Relaxed point defects in NaLi3Mg4Sb4 (P-43m)

Each is one defect in a periodic cell, named by the atoms that it adds and removes. Nearby atoms may have rearranged, and its site needn't be the most stable one. Unless it was free, the lattice is the bulk crystal's, which may come from another functional.

One interstitial H atom (HLi3Mg4NaSb4, net moment 0.9 μB), relaxed in r2SCAN+rVV10 with the lattice free:
13
Lattice="6.7611 -0.0387 -0.1506 -0.0386 6.7219 0.1612 -0.1505 0.1613 6.858" pbc="T T T"
Sb 4.903 5.124 1.602
Sb 1.414 2.003 1.93
Li 3.221 0.154 3.137
Mg 6.596 0.067 3.202
Mg 3.274 3.54 3.349
Li 6.513 3.582 3.334
Sb 4.992 1.838 4.872
Sb 1.542 5.069 5.059
Mg 3.348 6.735 6.497
Li 3.012 3.146 6.693
Mg 6.443 3.588 6.725
Na 0.123 0.252 6.788
H 2.2 1.372 6.816
